Relaxed crystal structures

MoTeSe (Pnnm), relaxed in HSE06+D3:
{"group": "Pnnm", "cell": {"a": 5.745, "b": 13.105, "c": 3.332}, "sites": [["Mo", "4g", 0.3505, 0.2509, 0], ["Te", "4g", 0.6871, 0.3921, 0], ["Se", "4g", 0.6819, 0.1276, 0]]}

WMo2Te6 (Cm), relaxed in HSE06+D3:
{"group": "Cm", "cell": {"a": 5.975, "b": 10.349, "c": 7.012, "beta": 106.49}, "sites": [["W", "2a", 0, 0, 0], ["Mo", "4b", 0, 0.3333, 0.0001], ["Te", "2a", 0.4236, 0, 0.2677], ["Te", "2a", 0.2454, 0, 0.7331], ["Te", "4b", 0.9219, 0.1672, 0.2677], ["Te", "4b", 0.7439, 0.1672, 0.7333]]}

WMo2Te6 (R3m), relaxed in HSE06+D3:
{"group": "R3m", "cell": {"a": 3.446, "c": 60.319}, "sites": [["W", "3a", 0, 0, 0], ["Mo", "3a", 0, 0, 0.7778], ["Mo", "3a", 0, 0, 0.5555], ["Te", "3a", 0, 0, 0.6967], ["Te", "3a", 0, 0, 0.6367], ["Te", "3a", 0, 0, 0.0814], ["Te", "3a", 0, 0, 0.1408], ["Te", "3a", 0, 0, 0.9186], ["Te", "3a", 0, 0, 0.8592]]}

WMo2Te6 (P-6m2), relaxed in HSE06+D3:
{"group": "P-6m2", "cell": {"a": 3.439, "c": 20.92}, "sites": [["W", "1a", 0, 0, 0], ["Mo", "2h", "1/3", "2/3", 0.3212], ["Te", "2h", "1/3", "2/3", 0.0866], ["Te", "2g", 0, 0, 0.2352], ["Te", "2g", 0, 0, 0.4072]]}

WMo2Te6 (P-6m2), relaxed in HSE06+D3:
{"group": "P-6m2", "cell": {"a": 3.435, "c": 22.422}, "sites": [["W", "1a", 0, 0, 0], ["Mo", "2i", "2/3", "1/3", 0.3328], ["Te", "2h", "1/3", "2/3", 0.0811], ["Te", "2h", "1/3", "2/3", 0.2524], ["Te", "2h", "1/3", "2/3", 0.4132]]}

WMo2Te6 (R3m), relaxed in optB88-vdW:
{"group": "R3m", "cell": {"a": 3.574, "c": 64.183}, "sites": [["W", "3a", 0, 0, 0], ["Mo", "3a", 0, 0, 0.7777], ["Mo", "3a", 0, 0, 0.5556], ["Te", "3a", 0, 0, 0.695], ["Te", "3a", 0, 0, 0.6383], ["Te", "3a", 0, 0, 0.0828], ["Te", "3a", 0, 0, 0.1393], ["Te", "3a", 0, 0, 0.9172], ["Te", "3a", 0, 0, 0.8607]]}

WMo2Te6 (P-6m2), relaxed in optB88-vdW:
{"group": "P-6m2", "cell": {"a": 3.566, "c": 23.374}, "sites": [["W", "1a", 0, 0, 0], ["Mo", "2i", "2/3", "1/3", 0.333], ["Te", "2h", "1/3", "2/3", 0.0779], ["Te", "2h", "1/3", "2/3", 0.2553], ["Te", "2h", "1/3", "2/3", 0.4106]]}

MoTeSe (P63mc), relaxed in HSE06+D3:
{"group": "P6_3mc", "cell": {"a": 3.334, "c": 12.928}, "sites": [["Mo", "2b", "1/3", "2/3", 0.25], ["Te", "2b", "1/3", "2/3", 0.6064], ["Se", "2b", "1/3", "2/3", 0.8739]]}

MoTeBr (P-1), relaxed in HSE06+D3:
{"group": "P-1", "cell": {"a": 6.82, "b": 7.053, "c": 7.2, "alpha": 80.69, "beta": 76.39, "gamma": 119.31}, "sites": [["Mo", "2i", 0.1935, 0.2023, -0.0053], ["Mo", "2i", 0.2456, 0.8139, 0.0092], ["Te", "2i", 0.9531, 0.8265, 0.313], ["Te", "2i", 0.4569, 0.7939, 0.2801], ["Br", "2i", -0.0149, 0.3505, 0.2167], ["Br", "2i", 0.5058, 0.3364, 0.1903]]}

WMo2Te6 (R3m), relaxed in HSE06+D3:
{"group": "R3m", "cell": {"a": 3.455, "c": 61.28}, "sites": [["W", "3a", 0, 0, 0], ["Mo", "3a", 0, 0, 0.112], ["Mo", "3a", 0, 0, 0.2234], ["Te", "3a", 0, 0, 0.3039], ["Te", "3a", 0, 0, 0.3628], ["Te", "3a", 0, 0, 0.7495], ["Te", "3a", 0, 0, 0.8079], ["Te", "3a", 0, 0, 0.5276], ["Te", "3a", 0, 0, 0.586]]}

MoTeS (P63mc), relaxed in HSE06+D3:
{"group": "P6_3mc", "cell": {"a": 3.271, "c": 12.559}, "sites": [["Mo", "2b", "1/3", "2/3", 0.25], ["Te", "2b", "1/3", "2/3", 0.5991], ["S", "2b", "1/3", "2/3", 0.8666]]}
